Relaxed structures: P-3m1 CaMg2N2(10-11) on Ibam Na3AgO2(011)

3 cells of CaMg2N2(10-11) on 2 of Na3AgO2(011), with [2-1-1-3] along [11-1]; the film is strained by −2.8% and −4.9% in the plane and +3.3% along its normal. The learned potential PET-MAD placed the film on the substrate, for up to three pairs of terminations. DFT then relaxed up to 6 Å on each side of the interface, with the rest of the substrate held and the rest of the film rigid, and the same atoms of each slab alone.

The interface (20 Ag, 21 Ca, 42 Mg, 42 N, 60 Na and 40 O atoms), relaxed in r2SCAN+rVV10:
225
Lattice="2.6988 6.1261 0 -8.0963 6.1261 0 0 0 60.48" pbc="T T F"
Na -2.624 6.602 7.591
O -3.939 5.061 8.387
O 1.228 4.897 8.551
Na -0.049 3.137 8.949
Na -2.829 3.223 8.857
Ag -0.102 6.324 8.879
Ag -5.383 6.409 8.931
Na -5.55 9.382 8.972
Na -2.715 9.623 8.993
O -1.595 7.687 9.427
O -6.794 7.661 9.724
Na -5.427 11.918 10.061
Na -2.707 5.659 10.263
O -1.519 3.618 10.724
O -4.17 9.839 10.748
Ag 0.001 4.925 11.409
Na -0.008 7.896 11.393
Ag -5.4 4.998 11.483
Na -5.358 7.96 11.471
Na -2.696 8.153 11.496
Na 0.015 1.98 11.56
O 1.457 6.25 12.154
O -3.894 6.266 12.184
Na -2.684 4.26 12.749
Na -5.409 10.439 12.708
O -6.609 8.43 13.327
O -1.212 8.43 13.327
Ag 0 3.59 14.023
Na -5.397 6.559 13.972
Na 0 6.559 13.972
Ag -2.699 9.716 14.023
Na 0 0.621 14.074
Na -2.699 6.747 14.074
O -1.487 4.876 14.719
O -4.186 11.002 14.719
Na -2.699 2.896 15.305
Na -5.397 9.022 15.305
O -4.186 7.042 15.891
O 1.212 7.042 15.891
Na -5.397 5.171 16.536
Na 0 5.171 16.536
Ag 0 2.202 16.587
Na -2.699 5.359 16.638
Ag -2.699 8.328 16.587
Na -5.397 11.485 16.638
O -3.911 3.488 17.283
O 1.487 3.488 17.283
Na -5.397 7.634 17.869
Na 0 7.634 17.869
O -6.609 5.654 18.456
O -1.212 5.654 18.456
Na 0 3.783 19.101
Na -2.699 9.909 19.101
Ag 0 0.814 19.152
Na -2.699 3.971 19.203
Ag -2.699 6.94 19.152
Na -5.397 10.097 19.203
O -1.487 2.1 19.847
O -4.186 8.226 19.847
Na -5.397 6.246 20.434
Na 0 6.246 20.434
O -4.186 4.266 21.02
O 1.212 4.266 21.02
Na 0 2.395 21.665
Ag -2.699 5.552 21.716
Na -2.699 8.521 21.665
Ag -5.397 11.678 21.716
Na -2.699 2.583 21.767
Na -5.397 8.709 21.767
O -6.609 6.838 22.412
O -1.212 6.838 22.412
Na -5.397 4.858 22.998
Na 0 4.858 22.998
O -1.212 2.878 23.585
O -3.911 9.004 23.585
Na 0 1.007 24.229
Na -2.699 7.133 24.229
Ag -2.699 4.164 24.28
Na -5.397 7.321 24.331
Na 0 7.321 24.331
Ag -5.397 10.29 24.28
O -4.186 5.45 24.976
O 1.212 5.45 24.976
Na 0 3.47 25.563
Na -2.699 9.596 25.563
O -6.884 7.616 26.149
O -1.487 7.616 26.149
Ag -2.699 2.776 26.845
Na -2.699 5.745 26.794
Ag -5.397 8.902 26.845
Na -5.397 11.871 26.794
Na -5.397 5.933 26.896
Na 0 5.933 26.896
O -1.212 4.062 27.541
O -3.911 10.188 27.541
Na -2.715 8.223 28.1
Na 0.02 2.061 28.183
O -3.927 6.249 28.695
O 1.498 6.208 28.727
Na -2.701 4.357 29.305
Na -5.392 4.584 29.436
Ag 0 7.498 29.368
Na -5.384 10.482 29.388
Na 0.02 4.51 29.5
Ag -5.394 7.537 29.467
O -1.501 8.806 30.049
O -6.848 8.813 30.261
Na -2.682 6.801 30.586
Na 0.034 0.644 30.822
O -1.506 4.816 31.279
O -4.13 10.946 31.279
Na -2.733 2.975 31.751
Ag -0.034 6.128 31.925
Na -2.819 9.22 31.879
Ag -5.387 6.079 32.036
Na -5.341 9.147 32.031
Na -0.081 3.205 32.234
O -1.347 1.427 32.4
O -3.865 7.385 32.519
Na -2.622 5.586 33.108
Mg -1.63 1.497 34.325
Mg -7.13 5.672 34.447
Mg -4.463 3.562 34.678
Ca -3.722 7.492 34.852
N -0.923 7.914 35.078
N -3.705 9.983 35.124
N 1.752 5.874 35.231
Ca -0.692 5.48 35.345
N -0.5 3.08 35.447
N -3.259 5.088 35.428
Ca -6.22 9.565 35.367
N -5.984 7.164 35.517
Mg -2.401 3.297 36.132
Mg 0.192 1.291 36.205
Mg -5.196 5.432 36.21
Mg -1.323 7.64 37.167
Mg -3.937 9.616 37.21
Mg 1.463 5.581 37.284
N -0.503 5.857 37.927
N -3.187 7.895 38.007
N -5.88 9.922 37.959
Ca -0.273 3.417 38.136
Ca -2.97 5.469 38.066
Ca -5.659 7.51 38.116
N -2.748 3.038 38.216
N -0.059 0.994 38.292
N -5.44 5.071 38.251
Mg 0.68 7.395 38.952
Mg -1.978 9.419 38.968
Mg -4.665 11.454 38.969
Mg -0.757 5.554 40.05
Mg -3.456 7.596 40.05
Mg -6.155 9.638 40.05
N 0.014 3.786 40.776
N -2.685 5.828 40.776
N -5.384 7.871 40.776
Ca 0.234 1.354 40.913
Ca -2.465 3.396 40.913
Ca -5.164 5.438 40.913
N 0.452 7.09 41.054
N -2.247 9.132 41.054
N -4.945 11.174 41.054
Mg 1.223 5.321 41.778
Mg -1.476 7.363 41.778
Mg -4.175 9.406 41.778
Mg -0.23 3.496 42.863
Mg -2.929 5.538 42.863
Mg -5.628 7.58 42.863
N 0.54 1.728 43.59
N -2.158 3.77 43.59
N -4.857 5.812 43.59
Ca 0.76 7.464 43.726
Ca -1.938 9.506 43.726
Ca -4.637 11.548 43.726
N 0.979 5.032 43.867
N -1.72 7.074 43.867
N -4.419 9.116 43.867
Mg -0.949 5.305 44.592
Mg -3.648 7.347 44.592
Mg -6.347 9.389 44.592
Mg 0.296 1.437 45.676
Mg -2.402 3.479 45.676
Mg -5.101 5.521 45.676
N -1.632 1.711 46.403
N -4.33 3.753 46.403
N -7.029 5.795 46.403
Ca 1.287 5.405 46.539
Ca -1.412 7.447 46.539
Ca -4.11 9.489 46.539
N -1.193 5.015 46.68
N -3.892 7.057 46.68
N -6.591 9.099 46.68
Mg -0.423 3.246 47.405
Mg -3.121 5.288 47.405
Mg -5.82 7.33 47.405
Mg 0.808 7.547 48.481
Mg -1.891 9.589 48.481
Mg -4.59 11.631 48.481
N 1.569 5.765 49.167
N -1.13 7.807 49.167
N -3.829 9.849 49.167
Ca -0.921 5.363 49.343
Ca -3.62 7.405 49.343
Ca -6.319 9.447 49.343
N -0.698 2.936 49.486
N -3.396 4.978 49.486
N -6.095 7.02 49.486
Mg 0.085 1.186 50.246
Mg -2.614 3.228 50.246
Mg -5.313 5.27 50.246
Mg 1.279 5.443 51.203
Mg -1.42 7.485 51.203
Mg -4.119 9.527 51.203
N -0.644 5.719 51.921
N -3.342 7.761 51.921
N -6.041 9.803 51.921
N -0.235 0.843 52.323
N -2.933 2.885 52.323
Ca -0.355 3.361 52.311
N -5.632 4.927 52.323
Ca -3.054 5.403 52.311
Ca -5.752 7.445 52.311
Mg 0.507 7.203 52.921
Mg -2.192 9.245 52.921
Mg -4.891 11.287 52.921

The slab of Ibam Na3AgO2(011) alone (20 Ag, 60 Na and 40 O atoms), relaxed in r2SCAN+rVV10:
120
Lattice="2.6988 6.1261 0 -8.0963 6.1261 0 0 0 40.32" pbc="T T F"
Na -2.624 6.602 7.329
O -3.939 5.061 8.126
O 1.228 4.897 8.29
Na -2.829 3.223 8.596
Ag -0.102 6.324 8.618
Na -0.049 3.137 8.687
Ag -5.383 6.409 8.67
Na -5.55 9.382 8.711
Na -2.715 9.623 8.732
O -1.595 7.687 9.165
O -6.794 7.661 9.463
Na -5.427 11.918 9.8
Na -2.707 5.659 10.002
O -1.519 3.618 10.463
O -4.17 9.839 10.487
Ag 0.001 4.925 11.148
Na -0.008 7.896 11.132
Ag -5.4 4.998 11.222
Na -5.358 7.96 11.21
Na -2.696 8.153 11.235
Na 0.015 1.98 11.298
O 1.457 6.25 11.893
O -3.894 6.266 11.923
Na -5.409 10.439 12.447
Na -2.684 4.26 12.487
O -6.609 8.43 13.066
O -1.212 8.43 13.066
Na -5.397 6.559 13.71
Na 0 6.559 13.71
Na 0 0.621 13.812
Ag 0 3.59 13.761
Na -2.699 6.747 13.812
Ag -2.699 9.716 13.761
O -1.487 4.876 14.457
O -4.186 11.002 14.457
Na -2.699 2.896 15.044
Na -5.397 9.022 15.044
O -4.186 7.042 15.63
O 1.212 7.042 15.63
Ag 0 2.202 16.326
Na -5.397 5.171 16.275
Na 0 5.171 16.275
Ag -2.699 8.328 16.326
Na -2.699 5.359 16.377
Na -5.397 11.485 16.377
O -3.911 3.488 17.022
O 1.487 3.488 17.022
Na -5.397 7.634 17.608
Na 0 7.634 17.608
O -6.609 5.654 18.194
O -1.212 5.654 18.194
Na 0 3.783 18.839
Na -2.699 9.909 18.839
Ag 0 0.814 18.89
Na -2.699 3.971 18.941
Ag -2.699 6.94 18.89
Na -5.397 10.097 18.941
O -1.487 2.1 19.586
O -4.186 8.226 19.586
Na -5.397 6.246 20.173
Na 0 6.246 20.173
O -4.186 4.266 20.759
O 1.212 4.266 20.759
Na 0 2.395 21.404
Na -2.699 8.521 21.404
Na -2.699 2.583 21.506
Ag -2.699 5.552 21.455
Na -5.397 8.709 21.506
Ag -5.397 11.678 21.455
O -6.609 6.838 22.151
O -1.212 6.838 22.151
Na -5.397 4.858 22.737
Na 0 4.858 22.737
O -1.212 2.878 23.323
O -3.911 9.004 23.323
Na 0 1.007 23.968
Ag -2.699 4.164 24.019
Na -2.699 7.133 23.968
Ag -5.397 10.29 24.019
Na -5.397 7.321 24.07
Na 0 7.321 24.07
O -4.186 5.45 24.715
O 1.212 5.45 24.715
Na 0 3.47 25.302
Na -2.699 9.596 25.302
O -6.884 7.616 25.888
O -1.487 7.616 25.888
Na -2.699 5.745 26.533
Na -5.397 11.871 26.533
Ag -2.699 2.776 26.584
Na -5.397 5.933 26.635
Na 0 5.933 26.635
Ag -5.397 8.902 26.584
O -1.212 4.062 27.28
O -3.911 10.188 27.28
Na -2.706 8.22 27.843
Na 0.013 2.062 27.932
O -3.928 6.253 28.425
O 1.494 6.205 28.467
Na -2.704 4.363 29.07
Ag 0.015 7.506 29.14
Na -5.377 10.478 29.098
Na -5.382 4.574 29.154
Na 0.009 4.56 29.246
Ag -5.416 7.539 29.19
O -1.491 8.811 29.808
O -6.883 8.826 29.972
Na -2.712 6.809 30.322
Na 0 0.575 30.615
O -4.098 10.91 30.965
O -1.572 4.866 31.165
Na -2.767 3.017 31.55
Na -2.81 9.227 31.63
Ag -5.385 6.077 31.708
Na -5.378 9.187 31.726
Na -0.149 3.141 31.785
Ag -0.074 6.172 31.765
O -1.411 1.429 32.166
O -3.956 7.451 32.194
Na -2.622 5.936 33.013

The strained slab of P-3m1 CaMg2N2(10-11) alone (21 Ca, 42 Mg and 42 N atoms), relaxed in r2SCAN+rVV10:
105
Lattice="2.6988 6.1261 0 -8.0963 6.1261 0 0 0 32" pbc="T T F"
Mg -1.68 1.581 6.816
Mg -4.379 3.623 6.816
Mg -7.078 5.665 6.815
Ca -0.829 5.42 7.415
N 1.758 5.896 7.398
Ca -3.527 7.462 7.413
N -0.941 7.938 7.398
Ca -6.226 9.504 7.414
N -3.64 9.98 7.397
N -0.533 3.063 7.8
N -3.232 5.106 7.799
N -5.93 7.148 7.799
Mg 0.246 1.299 8.517
Mg -2.454 3.342 8.518
Mg -5.152 5.384 8.517
Mg 1.43 5.549 9.479
Mg -1.269 7.59 9.479
Mg -3.967 9.632 9.478
N -0.489 5.835 10.226
N -3.188 7.877 10.226
N -5.887 9.919 10.226
Ca -0.257 3.418 10.393
Ca -2.956 5.46 10.394
Ca -5.655 7.502 10.394
N -0.05 0.975 10.547
N -2.749 3.018 10.547
N -5.447 5.06 10.547
Mg 0.712 7.364 11.238
Mg -1.987 9.406 11.238
Mg -4.685 11.447 11.238
Mg -0.754 5.539 12.322
Mg -3.453 7.581 12.322
Mg -6.152 9.623 12.322
N 0.017 3.772 13.049
N -2.682 5.814 13.049
N -5.381 7.856 13.049
Ca 0.237 1.339 13.185
Ca -2.462 3.381 13.185
Ca -5.161 5.424 13.185
N 0.455 7.076 13.326
N -2.243 9.118 13.326
N -4.942 11.16 13.326
Mg 1.226 5.307 14.051
Mg -1.473 7.349 14.051
Mg -4.172 9.391 14.051
Mg -0.227 3.481 15.136
Mg -2.926 5.523 15.136
Mg -5.625 7.565 15.136
N 0.544 1.713 15.862
N -2.155 3.755 15.862
N -4.854 5.797 15.862
Ca 0.763 7.449 15.998
Ca -1.935 9.491 15.998
Ca -4.634 11.533 15.998
N 0.982 5.017 16.139
N -1.717 7.059 16.139
N -4.415 9.101 16.139
Mg -0.946 5.29 16.864
Mg -3.645 7.332 16.864
Mg -6.344 9.374 16.864
Mg 0.299 1.422 17.949
Mg -2.399 3.464 17.949
Mg -5.098 5.506 17.949
N -1.629 1.697 18.675
N -4.327 3.739 18.675
N -7.026 5.781 18.675
Ca 1.29 5.39 18.812
Ca -1.409 7.432 18.812
Ca -4.107 9.475 18.812
N -1.19 5.001 18.953
N -3.889 7.043 18.953
N -6.588 9.085 18.953
Mg -0.42 3.232 19.677
Mg -3.118 5.274 19.677
Mg -5.817 7.316 19.677
Mg 0.811 7.532 20.754
Mg -1.888 9.574 20.754
Mg -4.587 11.616 20.754
N 1.572 5.75 21.44
N -1.127 7.792 21.44
N -3.826 9.834 21.44
Ca -0.918 5.348 21.616
Ca -3.617 7.39 21.616
Ca -6.316 9.432 21.616
N -0.695 2.922 21.758
N -3.393 4.964 21.758
N -6.092 7.006 21.758
Mg 0.088 1.172 22.519
Mg -2.611 3.214 22.519
Mg -5.31 5.256 22.519
Mg 1.282 5.429 23.476
Mg -1.417 7.471 23.476
Mg -4.116 9.512 23.476
N -0.641 5.704 24.194
N -3.339 7.746 24.194
N -6.038 9.788 24.194
N -0.232 0.828 24.595
N -2.93 2.87 24.595
Ca -0.352 3.346 24.584
N -5.629 4.912 24.595
Ca -3.05 5.388 24.584
Ca -5.749 7.431 24.584
Mg 0.51 7.188 25.193
Mg -2.189 9.23 25.193
Mg -4.888 11.272 25.193

The interface (20 Ag, 21 Ca, 42 Mg, 42 N, 60 Na and 40 O atoms), relaxed in r2SCAN+rVV10:
225
Lattice="2.6988 6.1261 0 -8.0963 6.1261 0 0 0 60.48" pbc="T T F"
O -6.663 6.215 6.818
Na -5.381 10.643 7.041
Na -5.205 4.575 7.192
Ag -5.313 7.647 7.176
O -3.905 8.991 7.886
Na 0.136 0.747 8.445
Na -2.779 6.979 8.393
O -3.897 5.041 9.111
O 1.516 5.09 9.084
Ag 0.033 6.376 9.646
Na -5.36 9.311 9.646
Na -2.8 3.247 9.718
Ag -5.407 6.347 9.732
Na -2.747 9.513 9.776
Na 0.136 3.472 9.864
O -1.463 7.633 10.347
O -6.913 7.665 10.422
Na -2.701 5.696 11.003
Na -5.378 11.786 11.031
O -1.474 3.693 11.546
O -4.185 9.801 11.606
Na -5.401 7.939 12.224
Na 0.008 7.935 12.215
Na 0.002 2.001 12.343
Ag -5.393 4.97 12.28
Ag -0.005 4.987 12.283
Na -2.695 8.132 12.328
O -3.911 6.264 12.971
O 1.487 6.264 12.971
Na -2.699 4.284 13.557
Na -5.397 10.41 13.557
O -6.609 8.43 14.143
O -1.212 8.43 14.143
Ag 0 3.59 14.839
Na -5.397 6.559 14.788
Na 0 6.559 14.788
Ag -2.699 9.716 14.839
Na 0 0.621 14.89
Na -2.699 6.747 14.89
O -1.487 4.876 15.535
O -4.186 11.002 15.535
Na -2.699 2.896 16.122
Na -5.397 9.022 16.122
O -4.186 7.042 16.708
O 1.212 7.042 16.708
Ag 0 2.202 17.404
Na -5.397 5.171 17.353
Na 0 5.171 17.353
Ag -2.699 8.328 17.404
Na -2.699 5.359 17.455
Na -5.397 11.485 17.455
O -3.911 3.488 18.1
O 1.487 3.488 18.1
Na -5.397 7.634 18.686
Na 0 7.634 18.686
O -6.609 5.654 19.272
O -1.212 5.654 19.272
Na 0 3.783 19.917
Na -2.699 9.909 19.917
Ag 0 0.814 19.968
Na -2.699 3.971 20.019
Ag -2.699 6.94 19.968
Na -5.397 10.097 20.019
O -1.487 2.1 20.664
O -4.186 8.226 20.664
Na -5.397 6.246 21.251
Na 0 6.246 21.251
O -4.186 4.266 21.837
O 1.212 4.266 21.837
Na 0 2.395 22.482
Ag -2.699 5.552 22.533
Na -2.699 8.521 22.482
Ag -5.397 11.678 22.533
Na -2.699 2.583 22.584
Na -5.397 8.709 22.584
O -6.609 6.838 23.229
O -1.212 6.838 23.229
Na -5.397 4.858 23.815
Na 0 4.858 23.815
O -1.212 2.878 24.401
O -3.911 9.004 24.401
Na 0 1.007 25.046
Na -2.699 7.133 25.046
Ag -2.699 4.164 25.097
Na -5.397 7.321 25.148
Na 0 7.321 25.148
Ag -5.397 10.29 25.097
O -4.186 5.45 25.793
O 1.212 5.45 25.793
Na 0 3.47 26.379
Na -2.699 9.596 26.379
O -6.884 7.616 26.966
O -1.487 7.616 26.966
Na -2.687 5.73 27.608
Na -5.399 11.873 27.615
Ag -2.688 2.76 27.669
Na -5.386 5.942 27.721
Ag -5.399 8.908 27.655
Na -0.004 5.941 27.758
O -3.905 10.2 28.327
O -1.215 4.046 28.426
Na -2.712 8.201 28.914
Na 0.003 2.056 28.958
O -3.863 6.191 29.54
O 1.466 6.24 29.626
Na -2.804 4.26 30.114
Ag -5.377 7.511 30.186
Na -5.341 10.5 30.155
Na -5.41 4.543 30.289
Na 0.105 4.504 30.302
Ag -0.026 7.489 30.327
O -6.862 8.816 30.828
O -1.516 8.778 30.868
Na -2.812 6.999 31.507
Na 0.078 0.779 31.61
O -4.157 10.997 32.026
Ag -5.468 6.199 32.732
Na -5.528 9.317 32.689
Na -2.643 9.365 32.96
O -4.084 7.662 33.148
Mg -4.281 7.536 35.08
Mg -1.659 5.515 35.302
Mg 1.017 3.456 35.373
Ca -0.794 1.166 35.898
N -0.924 3.701 35.906
Ca -6.156 5.302 35.853
N -3.599 5.737 35.923
N -6.29 7.784 35.861
Ca -3.456 3.249 35.998
N -3.147 9.067 36.221
N -0.5 6.993 36.291
N -5.902 11.065 36.284
Mg -5.061 9.272 36.926
Mg 0.271 5.24 37.01
Mg -2.458 7.283 36.966
Mg -6.613 7.442 37.941
Mg -1.217 3.346 37.985
Mg -3.932 5.404 37.966
N -0.441 1.591 38.705
N -3.144 3.64 38.709
N -5.844 5.691 38.722
Ca -5.597 11.42 38.84
Ca -0.229 7.345 38.872
Ca -2.916 9.398 38.866
N -0.01 4.901 39.035
N -2.706 6.958 39.026
N -5.392 8.989 38.997
Mg 0.772 3.121 39.712
Mg -1.95 5.173 39.715
Mg -4.645 7.215 39.715
Mg -0.71 1.302 40.8
Mg -3.409 3.344 40.8
Mg -6.108 5.386 40.8
N 0.061 7.702 41.527
N -2.638 9.744 41.527
N -5.337 11.786 41.527
Ca 0.281 5.27 41.663
Ca -2.418 7.312 41.663
Ca -5.117 9.354 41.663
N 0.499 2.838 41.804
N -2.2 4.88 41.804
N -4.898 6.922 41.804
Mg -1.429 3.111 42.529
Mg -4.128 5.153 42.529
Mg -6.827 7.195 42.529
Mg -0.184 7.411 43.614
Mg -2.882 9.453 43.614
Mg -5.581 11.495 43.614
N 0.587 5.644 44.34
N -2.111 7.686 44.34
N -4.81 9.728 44.34
Ca 0.807 3.211 44.476
Ca -1.891 5.253 44.476
Ca -4.59 7.295 44.476
N -1.673 2.822 44.617
N -4.372 4.864 44.617
N -7.071 6.906 44.617
Mg -0.902 1.052 45.342
Mg -3.601 3.095 45.342
Mg -6.3 5.137 45.342
Mg 0.343 5.353 46.427
Mg -2.356 7.395 46.427
Mg -5.054 9.437 46.427
N 1.114 3.585 47.153
N -1.585 5.627 47.153
N -4.284 7.669 47.153
Ca -1.365 3.195 47.289
Ca -4.064 5.237 47.289
Ca -6.762 7.279 47.289
N 1.552 6.889 47.431
N -1.146 8.931 47.431
N -3.845 10.973 47.431
Mg -0.376 7.162 48.155
Mg -3.075 9.204 48.155
Mg -5.773 11.246 48.155
Mg 0.854 3.294 49.232
Mg -1.844 5.336 49.232
Mg -4.543 7.378 49.232
N -1.083 3.554 49.918
N -3.782 5.596 49.918
N -6.481 7.638 49.918
Ca -0.875 1.11 50.094
Ca -3.573 3.152 50.094
Ca -6.272 5.194 50.094
N 2.048 4.81 50.236
N -0.651 6.852 50.236
N -3.35 8.894 50.236
Mg 0.132 5.102 50.997
Mg -2.567 7.144 50.997
Mg -5.266 9.186 50.997
Mg -1.373 3.233 51.954
Mg -4.072 5.275 51.954
Mg -6.771 7.317 51.954
N -0.597 1.467 52.671
N -3.296 3.509 52.671
N -5.994 5.551 52.671
N -0.188 4.758 53.073
N -2.887 6.8 53.073
Ca -0.308 7.277 53.062
N -5.585 8.842 53.073
Ca -3.007 9.319 53.062
Ca -5.705 11.361 53.062
Mg 0.553 2.95 53.671
Mg -2.145 4.992 53.671
Mg -4.844 7.034 53.671

The slab of Ibam Na3AgO2(011) alone (20 Ag, 60 Na and 40 O atoms), relaxed in r2SCAN+rVV10:
120
Lattice="2.6988 6.1261 0 -8.0963 6.1261 0 0 0 40.32" pbc="T T F"
O -6.663 6.215 7.01
Na -5.381 10.643 7.233
Na -5.205 4.575 7.385
Ag -5.313 7.647 7.368
O -3.905 8.991 8.079
Na 0.136 0.747 8.637
Na -2.779 6.979 8.585
O -3.897 5.041 9.303
O 1.516 5.09 9.276
Ag 0.033 6.376 9.838
Na -5.36 9.311 9.839
Na -2.8 3.247 9.91
Ag -5.407 6.347 9.924
Na -2.747 9.513 9.968
Na 0.136 3.472 10.056
O -1.463 7.633 10.539
O -6.913 7.665 10.614
Na -2.701 5.696 11.196
Na -5.378 11.786 11.223
O -1.474 3.693 11.738
O -4.185 9.801 11.799
Na -5.401 7.939 12.417
Na 0.008 7.935 12.407
Na 0.002 2.001 12.535
Ag -5.393 4.97 12.472
Ag -0.005 4.987 12.475
Na -2.695 8.132 12.52
O -3.911 6.264 13.163
O 1.487 6.264 13.163
Na -2.699 4.284 13.749
Na -5.397 10.41 13.749
O -6.609 8.43 14.336
O -1.212 8.43 14.336
Ag 0 3.59 15.032
Na -5.397 6.559 14.981
Na 0 6.559 14.981
Ag -2.699 9.716 15.032
Na 0 0.621 15.083
Na -2.699 6.747 15.083
O -1.487 4.876 15.728
O -4.186 11.002 15.728
Na -2.699 2.896 16.314
Na -5.397 9.022 16.314
O -4.186 7.042 16.9
O 1.212 7.042 16.9
Na -5.397 5.171 17.545
Na 0 5.171 17.545
Ag 0 2.202 17.596
Na -2.699 5.359 17.647
Ag -2.699 8.328 17.596
Na -5.397 11.485 17.647
O -3.911 3.488 18.292
O 1.487 3.488 18.292
Na -5.397 7.634 18.878
Na 0 7.634 18.878
O -6.609 5.654 19.465
O -1.212 5.654 19.465
Na 0 3.783 20.11
Na -2.699 9.909 20.11
Ag 0 0.814 20.161
Na -2.699 3.971 20.212
Ag -2.699 6.94 20.161
Na -5.397 10.097 20.212
O -1.487 2.1 20.857
O -4.186 8.226 20.857
Na -5.397 6.246 21.443
Na 0 6.246 21.443
O -4.186 4.266 22.029
O 1.212 4.266 22.029
Na 0 2.395 22.674
Ag -2.699 5.552 22.725
Na -2.699 8.521 22.674
Ag -5.397 11.678 22.725
Na -2.699 2.583 22.776
Na -5.397 8.709 22.776
O -6.609 6.838 23.421
O -1.212 6.838 23.421
Na -5.397 4.858 24.007
Na 0 4.858 24.007
O -1.212 2.878 24.594
O -3.911 9.004 24.594
Na 0 1.007 25.238
Na -2.699 7.133 25.238
Ag -2.699 4.164 25.29
Na -5.397 7.321 25.341
Na 0 7.321 25.341
Ag -5.397 10.29 25.29
O -4.186 5.45 25.985
O 1.212 5.45 25.985
Na 0 3.47 26.572
Na -2.699 9.596 26.572
O -6.884 7.616 27.158
O -1.487 7.616 27.158
Ag -2.691 2.763 27.849
Na -2.695 5.744 27.796
Na -5.398 11.868 27.816
Na -5.389 5.945 27.926
Na -0.007 5.947 27.93
Ag -5.402 8.906 27.859
O -3.91 10.201 28.533
O -1.22 4.053 28.596
Na 0.006 2.055 29.145
Na -2.718 8.211 29.117
O -3.869 6.202 29.72
O 1.461 6.244 29.806
Na -2.825 4.27 30.276
Na 0.102 4.509 30.434
Ag -5.381 7.526 30.412
Na -5.346 10.483 30.383
Na -5.425 4.573 30.515
Ag -0.027 7.496 30.503
O -6.897 8.832 31.036
O -1.509 8.781 31.061
Na -2.829 6.993 31.703
Na 0.102 0.763 31.763
O -4.188 11.008 32.263
Ag -5.463 6.215 32.972
Na -5.575 9.291 32.957
Na -2.727 9.355 33.111
O -4.115 7.656 33.327
